Relaxed structures from a DFT study of the aqueous cleavage of the Si-Si bond of Si(OH)3-SiH2CH3 (a cluster model of carbon-doped silicon) by OH⁻; 3 further explicit waters

They can include metastable forms and fragments. Learned potentials proposed many of the starting structures.

The reactants' complex (1 C, 15 H, 7 O and 2 Si atoms, charge -1, singlet), relaxed in B3LYP-D4 in a continuum of water:
25
pbc="F F F"
C 1.968 1.69 -0.919
Si 0.102 1.587 -1.172
Si -0.938 0.359 0.543
O -0.723 1.16 1.99
O -2.595 0.435 0.383
O -0.356 -1.133 0.546
O -1.267 -2.747 -1.283
O -3.382 -1.102 -1.781
O 2.08 -1.41 1.423
O 1.936 0.962 2.758
H 2.466 2.215 -1.749
H 2.4 0.68 -0.839
H 2.196 2.229 0.015
H -0.441 2.976 -1.293
H -0.167 0.943 -2.496
H 0.207 1.156 2.32
H -2.951 -0.06 -0.393
H -3.215 -0.649 -2.622
H -0.888 -2.152 -0.551
H -1.555 -3.556 -0.835
H -2.641 -1.757 -1.69
H 1.128 -1.351 1.074
H 2.09 -2.171 2.022
H 2.451 1.605 2.247
H 2.093 0.093 2.303

The products' complex (1 C, 15 H, 7 O and 2 Si atoms, charge -1, singlet), relaxed in B3LYP-D4 in a continuum of water:
25
pbc="F F F"
C -1.996 0.194 0.935
Si -2.47 0.758 -0.781
Si 1.791 0.198 -1.156
O 1.478 1.578 -2.035
O 0.685 -0.906 -1.692
O 1.813 0.398 0.415
O 3.306 -0.248 -1.68
O 1.287 -1.555 2.038
O 0.803 2.573 1.505
O -0.086 -2.849 0.091
H -0.974 -0.211 0.938
H -2.037 1.038 1.643
H -2.685 -0.589 1.291
H -2.527 -0.379 -1.735
H -3.811 1.406 -0.773
H 0.58 1.933 -1.963
H 0.396 -1.613 -1.065
H -1.5 1.755 -1.308
H 3.393 -0.461 -2.621
H 1.499 -0.769 1.428
H 0.717 -1.193 2.733
H -0.148 2.409 1.578
H 1.171 1.741 1.074
H 0.349 -2.442 0.886
H -1.037 -2.764 0.254

An intermediate (1 C, 15 H, 7 O and 2 Si atoms, charge -1, singlet), relaxed in B3LYP-D4 in a continuum of water:
25
pbc="F F F"
C 3.294 -0.956 2.118
Si 1.845 0.234 1.936
Si 0.253 -0.23 0.259
O -0.48 1.416 0.506
O 0.591 0.196 -1.371
O -1.297 -0.881 0.584
O 0.894 -1.87 0.054
O -2.496 -1.862 -1.767
O -2.748 2.098 -0.76
O -1.697 0.62 -2.884
H 3.991 -0.63 2.908
H 3.855 -1.029 1.173
H 2.933 -1.966 2.373
H 1.142 0.314 3.258
H 2.399 1.613 1.734
H 0.15 2.134 0.35
H 1.093 -0.503 -1.817
H -1.954 -0.199 0.787
H 0.317 -2.459 -0.457
H -2.098 -1.649 -0.894
H -2.306 -1.048 -2.284
H -2.759 3.062 -0.858
H -1.903 1.894 -0.265
H -2.185 1.205 -2.26
H -0.833 0.495 -2.425

An intermediate (1 C, 15 H, 7 O and 2 Si atoms, charge -1, singlet), relaxed in B3LYP-D4 in a continuum of water:
25
pbc="F F F"
C -0.03 2.287 -2.465
Si -1.461 2.048 -1.19
Si 1.262 -0.955 -0.446
O 1.769 -2.444 -0.024
O 1.675 0.194 0.646
O -0.372 -0.975 -0.623
O 2.069 -0.68 -1.849
O -0.59 1.056 1.927
O -1.44 -1.643 1.942
O 0.77 -3.214 2.376
H 0.928 2.416 -1.931
H -0.152 3.147 -3.145
H 0.071 1.381 -3.089
H -2.691 2.065 -2.091
H -1.607 3.46 -0.629
H -0.617 1.866 2.46
H 0.949 0.549 1.215
H -0.825 -0.065 -0.654
H 1.922 0.169 -2.291
H -1.003 1.298 1.047
H 0.5 -4.144 2.422
H -1.262 -1.593 0.98
H -0.075 -2.699 2.337
H -1.237 -0.728 2.227
H 1.445 -2.795 0.848

A reactant or product on its own (1 C, 8 H, 3 O and 2 Si atoms, singlet), relaxed in B3LYP-D4 in a continuum of water:
14
pbc="F F F"
C 0.314 -1.525 1.645
Si -0.844 -0.258 0.89
Si 0.134 0.733 -0.991
O 1.573 1.481 -0.668
O -0.979 1.79 -1.598
O 0.635 -0.35 -2.135
H 0.54 -2.321 0.917
H 1.263 -1.05 1.941
H -0.136 -1.988 2.538
H -2.131 -0.89 0.486
H -1.168 0.814 1.872
H 1.58 2.187 -0.004
H -0.757 2.326 -2.376
H -0.025 -0.948 -2.517
